Relaxed structures from a DFT study of the reaction O-H* + O-Hf(C5H5)(NMe2)2* → (O)2Hf(C5H5)(NMe2)* + HNMe2 (later ligand exchange; following O-H* + HfCp(NMe2)3 → O-Hf(C5H5)(NMe2)2* + HNMe2; the grafted Hf is bonded to two O of the surface) on hydroxylated monoclinic ZrO2(-111), with 4.5 bridging OH per nm²

They can include metastable forms and reference structures, such as a clean host or a free molecule. Learned potentials proposed many of the starting structures, and made any amorphous part.

A slab (C9H28HfN2O78Zr36), relaxed in r2SCAN+rVV10 with the first 45 atoms held:
154
Lattice="11.9703 0 0 -4.9808 11.1149 0 0 0 27.5" pbc="T T F"
H 0.136 2.003 6.001
H 6.455 5.707 6.001
H 0.808 9.414 6
H 7.439 2.711 6.131
H 1.79 6.416 6.131
H -3.862 10.115 6.135
O -0.314 2.757 6.399
O 6.005 6.461 6.4
O 0.357 10.167 6.4
O 7.946 3.331 6.665
O 2.297 7.037 6.664
O -3.355 10.739 6.665
O 10.665 0.424 7.316
O 5.014 4.129 7.315
O -0.636 7.834 7.316
O 4.149 0.677 7.63
O 8.146 0.699 7.563
Zr 9.684 2.355 7.648
O -1.501 4.382 7.631
O 2.496 4.404 7.561
Zr 4.033 6.059 7.648
O -3.155 8.109 7.562
O 4.819 8.087 7.63
Zr -1.617 9.764 7.647
Zr 3.741 2.632 8.046
Zr -1.91 6.337 8.046
Zr 4.411 10.042 8.046
Zr 6.226 0.108 8.101
Zr 0.575 3.813 8.1
Zr 6.894 7.518 8.101
O 1.751 2.014 8.175
O 8.07 5.719 8.178
O 2.42 9.424 8.178
Zr 0.501 0.4 8.405
Zr 6.821 4.106 8.405
Zr 1.17 7.811 8.405
O 5.89 2.14 8.743
O 0.24 5.845 8.743
O 6.559 9.55 8.743
O -0.659 2.231 9.026
O 5.661 5.936 9.027
O 0.01 9.641 9.027
O 8.57 3.07 9.241
O 2.919 6.775 9.241
O -2.731 10.48 9.241
O 3.785 2.979 9.996
O -1.848 6.715 9.989
O 4.457 10.422 9.978
O 6.67 0.201 10.315
O 1.039 3.882 10.335
O 7.348 7.587 10.303
O 0.249 0.32 10.54
O 6.565 4.021 10.543
O 0.912 7.724 10.545
Zr 5.557 2.028 10.842
Zr 6.226 9.439 10.84
Zr -0.09 5.74 10.86
O -1.394 4.174 11.034
O 4.92 7.877 11.046
O 4.248 0.457 11.091
Zr -0.28 2.327 11.172
Zr 6.04 6.036 11.166
Zr 2.97 7.256 11.249
Zr 0.396 9.746 11.177
Zr 8.622 3.568 11.257
Zr -2.685 10.931 11.292
O 9.73 1.75 11.386
O 4.075 5.422 11.387
O -1.55 9.13 11.427
Zr 8.426 0.178 11.569
Zr 2.775 3.853 11.599
Zr -2.872 7.566 11.571
O 1.787 1.818 11.939
O 8.112 5.591 11.89
O 2.46 9.289 11.861
O 7.298 2.005 12.114
O 1.653 5.7 12.113
O -4.01 9.388 12.059
O 4.568 2.921 12.436
O 5.229 10.403 12.397
O -1.082 6.619 12.459
O -0.246 2.753 13.205
O 6.068 6.416 13.184
O 0.436 10.167 13.224
O 8.981 3.665 13.393
O 3.33 7.357 13.386
O -2.378 10.948 13.565
O 8.086 0.043 13.669
O 2.42 3.737 13.687
O -3.135 7.482 13.678
Zr 7.822 5.492 14.033
Zr 2.206 9.171 14.005
Zr 1.488 1.728 14.06
Zr 7.795 2.094 14.322
Zr 2.105 5.775 14.305
O 0.921 7.586 14.296
Zr 4.602 3.265 14.372
O 6.605 3.883 14.351
Zr -1.06 7.003 14.421
O 6.311 8.817 14.41
Zr -3.674 9.384 14.401
Zr 5.217 10.654 14.356
O 0.256 0.124 14.548
O 9.816 1.526 14.773
Zr -1.359 3.552 14.783
O 0.164 5.194 14.795
O 4.169 5.197 14.788
Zr 4.949 7.24 14.77
Zr -0.573 11.007 14.848
O 5.859 1.49 14.864
O 3.332 1.742 15.031
O -2.322 5.481 15.098
O -1.48 9.007 15.206
O 3.96 9.189 15.16
O 6.75 6.417 15.732
O 1.206 9.988 15.73
O 0.381 2.623 15.768
O 8.697 3.152 16.042
O 2.989 6.824 16.014
H 7.264 7.156 16.123
H 1.756 10.595 16.233
H 0.888 3.24 16.305
O -3.757 8.788 16.325
H 8.235 3.904 16.431
H 2.547 7.592 16.392
H -0.191 6.368 16.561
H 1.867 0.782 17.004
N -1.174 11.01 17.205
H 3.171 1.923 17.341
C -0.59 6.934 17.395
Hf -2.164 9.008 17.421
C 2.797 0.917 17.56
H 6.898 10.028 17.585
H 5.413 1.153 17.812
H -2.519 5.9 17.817
H 1.056 8.361 17.817
H 0.74 10.528 18.001
C 4.96 0.185 18.073
C -1.766 6.612 18.12
C 0.128 7.907 18.122
H 2.555 0.858 18.625
C 7.196 10.262 18.605
H 0.158 0.24 18.742
N -3.446 9.743 18.89
H 4.649 0.249 19.125
C -1.759 7.38 19.305
C -0.59 8.18 19.302
H 6.455 9.826 19.293
H -2.524 7.372 20.063
H -0.293 8.883 20.065
C -3.177 9.997 20.292
H -3.26 11.069 20.531
H -2.18 9.679 20.59
H -3.906 9.483 20.939

A slab (C9H28HfN2O78Zr36), relaxed in r2SCAN+rVV10 with the first 45 atoms held:
154
Lattice="11.9703 0 0 -4.9808 11.1149 0 0 0 27.5" pbc="T T F"
H 0.136 2.003 6.001
H 6.455 5.707 6.001
H 0.808 9.414 6
H 7.439 2.711 6.131
H 1.79 6.416 6.131
H -3.862 10.115 6.135
O -0.314 2.757 6.399
O 6.005 6.461 6.4
O 0.357 10.167 6.4
O 7.946 3.331 6.665
O 2.297 7.037 6.664
O -3.355 10.739 6.665
O 10.665 0.424 7.316
O 5.014 4.129 7.315
O -0.636 7.834 7.316
O 4.149 0.677 7.63
O 8.146 0.699 7.563
Zr 9.684 2.355 7.648
O -1.501 4.382 7.631
O 2.496 4.404 7.561
Zr 4.033 6.059 7.648
O -3.155 8.109 7.562
O 4.819 8.087 7.63
Zr -1.617 9.764 7.647
Zr 3.741 2.632 8.046
Zr -1.91 6.337 8.046
Zr 4.411 10.042 8.046
Zr 6.226 0.108 8.101
Zr 0.575 3.813 8.1
Zr 6.894 7.518 8.101
O 1.751 2.014 8.175
O 8.07 5.719 8.178
O 2.42 9.424 8.178
Zr 0.501 0.4 8.405
Zr 6.821 4.106 8.405
Zr 1.17 7.811 8.405
O 5.89 2.14 8.743
O 0.24 5.845 8.743
O 6.559 9.55 8.743
O -0.659 2.231 9.026
O 5.661 5.936 9.027
O 0.01 9.641 9.027
O 8.57 3.07 9.241
O 2.919 6.775 9.241
O -2.731 10.48 9.241
O 3.798 3.005 9.996
O -1.843 6.747 9.973
O 4.471 10.432 9.988
O 6.68 0.201 10.321
O 1.037 3.899 10.317
O 7.357 7.616 10.315
O 0.248 0.323 10.544
O 0.906 7.726 10.542
O 6.557 4.014 10.55
Zr -0.089 5.739 10.84
Zr 6.233 9.445 10.841
Zr 5.558 2.035 10.853
O 4.247 0.461 11.024
O -1.41 4.163 10.972
O 4.928 7.875 10.991
Zr -0.287 2.346 11.163
Zr 6.035 6.052 11.192
Zr 0.392 9.744 11.188
Zr 8.62 3.558 11.251
Zr 2.978 7.275 11.254
Zr -2.679 10.972 11.258
O 9.743 1.725 11.431
O 4.097 5.43 11.423
O -1.55 9.138 11.452
Zr 8.418 0.152 11.588
Zr 2.78 3.872 11.586
Zr -2.882 7.57 11.564
O 1.778 1.882 11.897
O 8.098 5.587 11.85
O 2.455 9.293 11.858
O 7.297 1.985 12.123
O 1.668 5.703 12.083
O -3.996 9.423 12.113
O -1.197 6.504 12.407
O 5.207 10.284 12.442
O 4.542 2.886 12.476
O -0.213 2.888 13.185
O 6.095 6.487 13.227
O 0.473 10.29 13.227
O 8.978 3.665 13.378
O 3.448 7.419 13.359
O -2.289 11.089 13.405
O 8.103 0.024 13.699
O 2.469 3.806 13.697
O -3.192 7.482 13.682
O 0.834 7.627 13.814
Zr 1.527 1.827 14.022
Zr 7.848 5.478 13.987
Zr 2.219 9.102 14.011
O 0.278 0.215 14.237
Zr 7.747 2.076 14.31
O 6.561 3.859 14.257
Zr 2.07 5.892 14.278
Zr -1.07 6.993 14.325
Zr -3.546 9.506 14.324
Zr 4.572 3.323 14.413
Zr 5.283 10.71 14.364
O 9.845 1.552 14.755
Zr -1.365 3.575 14.764
O 0.199 5.281 14.837
O -1.441 8.951 14.824
Zr -0.706 10.957 14.751
O 5.856 1.449 14.949
Zr 4.979 7.251 14.926
O 6.512 8.934 14.853
O 4.095 5.292 14.978
O 3.327 1.795 15.11
O -2.318 5.471 15.09
O 4.021 9.287 15.265
O 6.81 6.219 15.694
O 2.541 7.395 15.695
O 0.383 2.62 15.753
O 1.297 9.928 15.855
H 1.583 10.853 15.942
O 8.644 3.149 16.006
O -2.684 10.564 16.031
H 0.887 3.248 16.283
H 1.835 0.202 16.418
H 8.179 3.891 16.408
H 7.302 6.708 16.358
H 0.279 7.494 16.615
H 8.943 0.859 16.839
Hf 2.928 8.79 17.171
N 4.723 7.387 17.29
H 6.517 8.511 17.437
H 3.321 5.806 17.456
H 0.526 5.99 17.524
C 8.678 0.169 17.629
C 0.409 7.083 17.619
H 5.016 5.318 17.669
C 4.278 6.107 17.873
H 6.514 0.588 17.961
C 5.972 7.733 17.975
H 6.618 6.849 18.066
H 5.635 10.317 18.086
C 7.409 0.048 18.239
H -0.523 7.266 18.176
N 1.533 7.717 18.272
C 4.582 10.418 18.296
H 4.17 6.195 18.963
H 5.806 8.076 19.001
C 3.861 9.764 19.329
C 2.534 10.239 19.295
C 1.517 7.35 19.671
H 1.527 6.254 19.786
H 1.729 9.936 19.943
H 4.266 9.063 20.044
H 0.613 7.712 20.187
H 2.387 7.734 20.202

A slab (C9H28HfN2O78Zr36), relaxed in r2SCAN+rVV10 with the first 45 atoms held:
154
Lattice="11.9703 0 0 -4.9808 11.1149 0 0 0 27.5" pbc="T T F"
H 0.136 2.003 6.001
H 6.455 5.707 6.001
H 0.808 9.414 6
H 7.439 2.71 6.131
H 1.79 6.416 6.131
H -3.862 10.115 6.135
O -0.314 2.757 6.399
O 6.005 6.461 6.4
O 0.357 10.167 6.4
O 7.946 3.331 6.665
O 2.297 7.037 6.664
O -3.355 10.739 6.665
O 10.665 0.424 7.316
O 5.014 4.129 7.315
O -0.636 7.834 7.316
O 4.15 0.677 7.63
O 8.146 0.699 7.563
Zr 9.684 2.355 7.648
O -1.501 4.382 7.631
O 2.496 4.404 7.561
Zr 4.033 6.059 7.648
O -3.154 8.109 7.562
O 4.819 8.087 7.63
Zr -1.617 9.764 7.648
Zr 3.741 2.632 8.046
Zr -1.91 6.337 8.046
Zr 4.411 10.042 8.046
Zr 6.226 0.108 8.101
Zr 0.575 3.813 8.1
Zr 6.894 7.518 8.101
O 1.75 2.014 8.175
O 8.07 5.719 8.178
O 2.42 9.424 8.178
Zr 0.501 0.4 8.405
Zr 6.821 4.106 8.405
Zr 1.17 7.811 8.405
O 5.89 2.14 8.743
O 0.24 5.845 8.743
O 6.559 9.55 8.743
O -0.659 2.231 9.026
O 5.661 5.936 9.027
O 0.01 9.641 9.027
O 8.57 3.07 9.241
O 2.919 6.775 9.241
O -2.731 10.48 9.24
O 3.785 2.978 9.997
O -1.848 6.716 9.988
O 4.456 10.42 9.979
O 6.67 0.201 10.316
O 1.04 3.881 10.335
O 7.346 7.587 10.302
O 0.25 0.32 10.539
O 6.566 4.02 10.544
O 0.912 7.723 10.546
Zr 5.557 2.029 10.843
Zr 6.226 9.438 10.839
Zr -0.09 5.739 10.86
O -1.396 4.176 11.033
O 4.249 0.458 11.096
O 4.92 7.877 11.052
Zr -0.279 2.327 11.169
Zr 6.04 6.035 11.166
Zr 0.396 9.746 11.176
Zr 8.621 3.568 11.256
Zr 2.969 7.253 11.25
Zr -2.686 10.931 11.293
O 9.73 1.751 11.387
O 4.075 5.42 11.385
O -1.552 9.132 11.426
Zr 8.427 0.178 11.57
Zr 2.775 3.852 11.601
Zr -2.873 7.568 11.569
O 1.788 1.818 11.94
O 8.112 5.591 11.891
O 2.46 9.287 11.862
O 7.298 2.004 12.117
O 1.654 5.696 12.117
O -4.012 9.389 12.06
O 4.571 2.924 12.439
O 5.238 10.412 12.396
O -1.083 6.627 12.453
O -0.238 2.761 13.196
O 6.066 6.411 13.184
O 0.433 10.156 13.225
O 8.981 3.663 13.395
O 3.322 7.349 13.389
O -2.395 10.949 13.565
O 8.088 0.038 13.668
O 2.418 3.728 13.692
O -3.136 7.484 13.675
Zr 7.818 5.492 14.035
Zr 2.204 9.163 14.005
Zr 1.491 1.737 14.063
Zr 7.801 2.091 14.327
Zr 2.099 5.764 14.319
O 0.922 7.579 14.319
Zr 4.605 3.261 14.376
O 6.608 3.88 14.361
Zr -1.064 7 14.415
O 6.311 8.815 14.403
Zr -3.677 9.383 14.406
Zr 5.216 10.647 14.355
O 0.26 0.124 14.618
O 0.144 5.181 14.742
O 9.818 1.516 14.786
Zr -1.355 3.569 14.77
O 4.17 5.193 14.781
Zr 4.946 7.234 14.769
Zr -0.57 11.002 14.848
O 5.867 1.484 14.867
O 3.342 1.73 15.022
O -2.332 5.493 15.102
O -1.482 9.01 15.208
O 3.961 9.186 15.16
O 6.746 6.418 15.733
O 1.21 9.986 15.729
O 0.343 2.62 15.775
O 8.711 3.154 16.046
O 3.001 6.821 16.017
H 7.263 7.156 16.124
H 1.758 10.598 16.228
H 0.061 1.863 16.302
O -3.755 8.78 16.33
H 8.25 3.908 16.432
H 2.561 7.591 16.394
H -0.207 6.335 16.558
H 1.901 0.766 17.005
N -1.149 11.001 17.205
H 3.193 1.919 17.325
C -0.6 6.913 17.387
Hf -2.151 9 17.412
C 2.831 0.914 17.558
H 6.91 10.019 17.591
H 5.449 1.131 17.807
H -2.535 5.896 17.818
H 1.06 8.328 17.799
H 0.76 10.503 18.002
C 4.988 0.168 18.072
C -1.775 6.603 18.118
C 0.129 7.882 18.108
H 2.589 0.865 18.623
C 7.219 10.272 18.604
H 0.186 0.254 18.727
N -3.425 9.752 18.885
H 4.676 0.239 19.123
C -1.757 7.374 19.3
C -0.582 8.166 19.29
H 6.48 9.855 19.306
H -2.521 7.375 20.06
H -0.276 8.868 20.05
C -3.143 10.022 20.281
H -3.222 11.098 20.509
H -2.144 9.706 20.573
H -3.866 9.516 20.941

A slab (C7H21HfNO78Zr36), relaxed in r2SCAN+rVV10 with the first 45 atoms held:
144
Lattice="11.9703 0 0 -4.9808 11.1149 0 0 0 27.5" pbc="T T F"
H 0.136 2.003 6.001
H 6.455 5.707 6.001
H 0.808 9.414 6
H 7.439 2.71 6.131
H 1.79 6.416 6.131
H -3.862 10.115 6.135
O -0.314 2.757 6.399
O 6.005 6.461 6.4
O 0.357 10.167 6.4
O 7.946 3.331 6.665
O 2.297 7.037 6.664
O -3.355 10.739 6.665
O 10.665 0.424 7.316
O 5.014 4.129 7.315
O -0.636 7.834 7.316
O 4.15 0.677 7.63
O 8.146 0.699 7.563
Zr 9.684 2.355 7.648
O -1.501 4.382 7.631
O 2.496 4.404 7.561
Zr 4.033 6.059 7.648
O -3.154 8.109 7.562
O 4.819 8.087 7.63
Zr -1.617 9.764 7.648
Zr 3.741 2.632 8.046
Zr -1.91 6.337 8.046
Zr 4.411 10.042 8.046
Zr 6.226 0.108 8.101
Zr 0.575 3.813 8.1
Zr 6.894 7.518 8.101
O 1.75 2.014 8.175
O 8.07 5.719 8.178
O 2.42 9.424 8.178
Zr 0.501 0.4 8.405
Zr 6.821 4.106 8.405
Zr 1.17 7.811 8.405
O 5.89 2.14 8.743
O 0.24 5.845 8.743
O 6.559 9.55 8.743
O -0.659 2.231 9.026
O 5.661 5.936 9.027
O 0.01 9.641 9.027
O 8.57 3.07 9.241
O 2.919 6.775 9.241
O -2.731 10.48 9.24
O 3.79 2.99 9.995
O -1.862 6.736 9.995
O 4.483 10.434 9.972
O 6.673 0.213 10.306
O 1.036 3.887 10.329
O 7.354 7.585 10.308
O 0.249 0.307 10.539
O 6.566 4.023 10.541
O 0.912 7.729 10.553
Zr 5.54 2.034 10.832
Zr 6.249 9.422 10.85
Zr -0.115 5.764 10.888
O -1.4 4.168 11.001
O 4.917 7.887 11.029
O 4.242 0.46 11.071
Zr -0.267 2.317 11.112
Zr 6.049 6.044 11.158
Zr 0.399 9.749 11.177
Zr 8.629 3.617 11.274
Zr 2.973 7.259 11.255
Zr -2.68 10.913 11.291
O 9.734 1.765 11.417
O 4.076 5.425 11.385
Zr 8.45 0.173 11.522
O -1.535 9.126 11.475
Zr 2.77 3.869 11.589
Zr -2.856 7.519 11.646
O 2.48 9.305 11.84
O 1.799 1.829 11.894
O 8.069 5.605 11.928
O 7.296 2.014 12.095
O 1.651 5.7 12.114
O -3.997 9.362 12.08
O 5.244 10.407 12.408
O 4.571 2.925 12.454
O -1.148 6.546 12.477
O -0.219 2.748 13.143
O 6.008 6.479 13.173
O 0.492 10.241 13.2
O 9.003 3.659 13.426
O 3.301 7.371 13.389
O -2.411 11.021 13.542
O 8.148 0.077 13.634
O 2.392 3.733 13.679
O -3.121 7.459 13.83
Zr 1.547 1.75 14.021
Zr 2.232 9.184 13.986
Zr 7.739 2.08 14.167
Zr 7.626 5.627 14.209
O 0.905 7.622 14.236
Zr 2.088 5.796 14.304
Zr 4.588 3.288 14.394
O 6.612 3.851 14.422
O 6.297 8.913 14.445
Zr -3.685 9.459 14.441
Zr 5.209 10.695 14.369
O 0.203 0.223 14.52
Zr -1.244 3.542 14.644
Zr -1.011 7.077 14.559
O 0.089 5.198 14.715
O 4.114 5.206 14.771
Zr 4.966 7.259 14.837
Zr -0.547 11.039 14.831
O 5.882 1.499 14.86
O 9.593 1.719 15.104
O 3.351 1.758 15.066
O -1.46 9.148 15.067
O 3.951 9.254 15.169
O 9.424 5.136 15.426
O 0.368 2.613 15.737
O 6.595 6.43 15.669
O 1.208 9.958 15.698
O 2.938 6.861 16.002
H -2.262 5.7 16.192
H 0.099 1.844 16.252
H 1.764 10.489 16.274
H 2.467 7.597 16.408
O -3.674 9.347 16.409
O -1.337 7.074 16.534
H 2.01 0.645 17.045
Hf -1.98 8.843 17.216
N -1.033 10.902 17.196
H 3.28 1.797 17.468
C 2.929 0.772 17.617
H 5.708 0.899 17.678
C 5.134 0.029 18.032
H 0.812 10.275 18.054
H 7.718 7.196 18.6
H 2.677 0.654 18.676
H -1.794 6.185 18.952
C -3.393 7.727 18.986
H 4.848 0.241 19.067
C -2.102 7.192 19.179
C -3.353 9.098 19.342
H -4.18 9.789 19.283
C -1.25 8.231 19.605
C -2.035 9.407 19.725
H -0.197 8.141 19.831
H -1.686 10.362 20.082

A slab (C7H21HfNO78Zr36), relaxed in r2SCAN+rVV10 with the first 45 atoms held:
144
Lattice="11.9703 0 0 -4.9808 11.1149 0 0 0 27.5" pbc="T T F"
H 0.136 2.003 6.001
H 6.455 5.707 6.001
H 0.808 9.414 6
H 7.439 2.71 6.131
H 1.79 6.416 6.131
H -3.862 10.115 6.135
O -0.314 2.757 6.399
O 6.005 6.461 6.4
O 0.357 10.167 6.4
O 7.946 3.331 6.665
O 2.297 7.037 6.664
O -3.355 10.739 6.665
O 10.665 0.424 7.316
O 5.014 4.129 7.315
O -0.636 7.834 7.316
O 4.15 0.677 7.63
O 8.146 0.699 7.563
Zr 9.684 2.355 7.648
O -1.501 4.382 7.631
O 2.496 4.404 7.561
Zr 4.033 6.059 7.648
O -3.154 8.109 7.562
O 4.819 8.087 7.63
Zr -1.617 9.764 7.648
Zr 3.741 2.632 8.046
Zr -1.91 6.337 8.046
Zr 4.411 10.042 8.046
Zr 6.226 0.108 8.101
Zr 0.575 3.813 8.1
Zr 6.894 7.518 8.101
O 1.75 2.014 8.175
O 8.07 5.719 8.178
O 2.42 9.424 8.178
Zr 0.501 0.4 8.405
Zr 6.821 4.106 8.405
Zr 1.17 7.811 8.405
O 5.89 2.14 8.743
O 0.24 5.845 8.743
O 6.559 9.55 8.743
O -0.659 2.231 9.026
O 5.661 5.936 9.027
O 0.01 9.641 9.027
O 8.57 3.07 9.241
O 2.919 6.775 9.241
O -2.731 10.48 9.24
O 3.792 2.998 9.993
O -1.85 6.728 9.982
O 4.46 10.427 9.98
O 6.674 0.203 10.307
O 1.041 3.874 10.326
O 7.348 7.597 10.308
O 0.255 0.322 10.543
O 6.565 4.023 10.544
O 0.905 7.72 10.544
Zr 5.558 2.031 10.844
Zr -0.08 5.723 10.835
Zr 6.224 9.444 10.839
O 4.238 0.463 11.046
O -1.396 4.165 11.011
O 4.917 7.88 11.039
Zr -0.282 2.323 11.177
Zr 6.032 6.041 11.167
Zr 0.409 9.742 11.152
Zr 8.623 3.561 11.253
Zr 2.96 7.279 11.277
Zr -2.675 10.94 11.294
O 9.734 1.742 11.406
O 4.079 5.428 11.407
O -1.544 9.131 11.459
Zr 8.413 0.16 11.579
Zr 2.778 3.861 11.59
Zr -2.882 7.573 11.568
O 1.8 1.822 11.949
O 8.106 5.594 11.891
O 2.446 9.297 11.875
O 7.3 2.005 12.111
O 1.648 5.693 12.103
O -4.013 9.401 12.079
O 4.563 2.915 12.442
O -1.124 6.563 12.415
O 5.229 10.382 12.405
O -0.215 2.795 13.2
O 6.075 6.455 13.191
O 0.457 10.295 13.151
O 8.992 3.666 13.394
O 3.339 7.344 13.399
O -2.369 10.967 13.596
O 8.104 0.068 13.682
O 2.444 3.755 13.691
O -3.141 7.498 13.692
Zr 7.824 5.508 14.026
Zr 1.534 1.757 14.076
Zr 2.126 9.25 14.139
O 0.911 7.559 14.203
Zr 7.821 2.114 14.325
O 6.612 3.917 14.347
Zr 2.116 5.788 14.313
Zr -1.026 6.908 14.341
Zr 4.596 3.307 14.377
Zr -3.68 9.434 14.391
Zr 5.21 10.661 14.357
O 0.256 0.16 14.534
O 6.351 8.839 14.487
O 9.84 1.53 14.801
O 5.873 1.566 14.821
Zr -1.342 3.55 14.776
O 0.163 5.179 14.779
O 4.171 5.233 14.837
Zr 4.928 7.264 14.761
Zr -0.416 11.079 14.796
O 3.354 1.789 15.098
O -2.326 5.474 15.11
O -1.418 8.892 15.123
O 3.978 9.195 15.161
O 1.063 9.992 15.645
O 0.355 2.609 15.789
O 6.75 6.413 15.755
O 2.933 6.869 16.028
O 8.7 3.154 16.051
H 7.241 7.128 16.186
H 0.059 1.831 16.275
H 8.235 3.913 16.42
H 2.495 7.64 16.407
O -3.651 9.229 16.47
H -0.191 6.24 16.923
Hf -1.848 9.043 17.046
H 1.7 0.512 17.211
N -1.254 11.019 17.327
H 2.849 1.836 17.439
H 9.19 6.089 17.62
C -0.694 6.87 17.648
C 2.625 0.803 17.712
H 5.223 1.357 17.692
H 0.799 10.799 17.777
C 4.948 0.344 18.013
C -2.051 6.753 18.059
H 0.951 8.181 18.385
C -0.075 7.852 18.462
H 2.456 0.758 18.796
H 4.788 0.374 19.098
C -2.267 7.674 19.106
C -1.045 8.356 19.354
H -3.205 7.841 19.616
H -0.886 9.127 20.093

A slab (C7H21HfNO78Zr36), relaxed in r2SCAN+rVV10 with the first 45 atoms held:
144
Lattice="11.9703 0 0 -4.9808 11.1149 0 0 0 27.5" pbc="T T F"
H 0.136 2.003 6.001
H 6.455 5.707 6.001
H 0.808 9.414 6
H 7.439 2.71 6.131
H 1.79 6.416 6.131
H -3.862 10.115 6.135
O -0.314 2.757 6.399
O 6.005 6.461 6.4
O 0.357 10.167 6.4
O 7.946 3.331 6.665
O 2.297 7.037 6.664
O -3.355 10.739 6.665
O 10.665 0.424 7.316
O 5.014 4.129 7.315
O -0.636 7.834 7.316
O 4.15 0.677 7.63
O 8.146 0.699 7.563
Zr 9.684 2.355 7.648
O -1.501 4.382 7.631
O 2.496 4.404 7.561
Zr 4.033 6.059 7.648
O -3.154 8.109 7.562
O 4.819 8.087 7.63
Zr -1.617 9.764 7.648
Zr 3.741 2.632 8.046
Zr -1.91 6.337 8.046
Zr 4.411 10.042 8.046
Zr 6.226 0.108 8.101
Zr 0.575 3.813 8.1
Zr 6.894 7.518 8.101
O 1.75 2.014 8.175
O 8.07 5.719 8.178
O 2.42 9.424 8.178
Zr 0.501 0.4 8.405
Zr 6.821 4.106 8.405
Zr 1.17 7.811 8.405
O 5.89 2.14 8.743
O 0.24 5.845 8.743
O 6.559 9.55 8.743
O -0.659 2.231 9.026
O 5.661 5.936 9.027
O 0.01 9.641 9.027
O 8.57 3.07 9.241
O 2.919 6.775 9.241
O -2.731 10.48 9.24
O 3.792 2.989 9.995
O -1.848 6.732 9.984
O 4.457 10.425 9.976
O 6.667 0.198 10.311
O 1.044 3.882 10.322
O 7.349 7.595 10.309
O 0.246 0.314 10.545
O 6.57 4.028 10.547
O 0.907 7.721 10.541
Zr 5.559 2.034 10.841
Zr -0.083 5.725 10.839
Zr 6.224 9.439 10.835
O -1.398 4.173 10.992
O 4.918 7.871 11.037
O 4.242 0.462 11.084
Zr -0.269 2.325 11.172
Zr 6.037 6.037 11.175
Zr 2.968 7.248 11.248
Zr 0.388 9.743 11.157
Zr 8.632 3.573 11.263
Zr -2.692 10.96 11.318
O 9.738 1.742 11.408
O 4.079 5.42 11.403
O -1.551 9.136 11.448
Zr 8.421 0.179 11.562
Zr 2.767 3.839 11.601
Zr -2.876 7.573 11.572
O 1.785 1.834 11.945
O 8.116 5.603 11.897
O 2.448 9.282 11.862
O 7.298 2.006 12.103
O 1.651 5.698 12.108
O -4.018 9.395 12.079
O 4.575 2.92 12.441
O -1.105 6.582 12.425
O 5.196 10.352 12.395
O -0.244 2.85 13.167
O 6.082 6.435 13.202
O 0.453 10.219 13.204
O 8.967 3.675 13.396
O 3.348 7.362 13.39
O -2.334 10.91 13.607
O 8.075 0.047 13.666
O 2.455 3.775 13.691
O -3.123 7.504 13.709
Zr 7.853 5.483 14.04
Zr 2.212 9.179 13.998
Zr 1.403 1.857 14.191
O 0.937 7.6 14.244
Zr 7.823 2.121 14.304
Zr 2.122 5.787 14.321
Zr 5.2 10.659 14.342
O 0.226 0.128 14.39
Zr 4.599 3.296 14.374
O 6.608 3.902 14.387
Zr -1.015 6.908 14.36
Zr -3.707 9.43 14.366
O 6.327 8.824 14.495
O 9.814 1.512 14.749
O 5.863 1.504 14.823
O 0.186 5.242 14.798
O 4.183 5.225 14.832
Zr 4.947 7.239 14.777
Zr -0.529 11.095 14.757
Zr -1.274 3.495 14.856
O 3.355 1.777 15.064
O -2.31 5.476 15.132
O -1.34 8.909 15.188
O 3.946 9.193 15.164
O 0.347 2.634 15.666
O 6.759 6.405 15.769
O 1.149 9.993 15.757
O 2.97 6.856 16.032
O 8.69 3.109 16.061
H 7.254 7.124 16.189
H 1.733 10.59 16.234
H 8.228 3.864 16.442
H 2.531 7.641 16.378
O -3.674 9.226 16.441
H -0.254 6.245 17.002
H 1.669 0.612 17.056
Hf -1.893 9.057 17.07
N -1.302 11.05 17.305
H 2.832 1.885 17.409
C 2.564 0.85 17.63
H 5.266 1.303 17.659
H 9.118 6.122 17.668
C -0.759 6.882 17.719
H 0.658 10.725 18.044
C 4.857 0.367 18.063
C -2.122 6.784 18.11
C -0.143 7.868 18.528
H 0.89 8.175 18.468
H 2.317 0.777 18.697
H 4.588 0.551 19.111
C -2.345 7.72 19.144
C -1.121 8.394 19.4
H -3.288 7.901 19.639
H -0.965 9.171 20.135
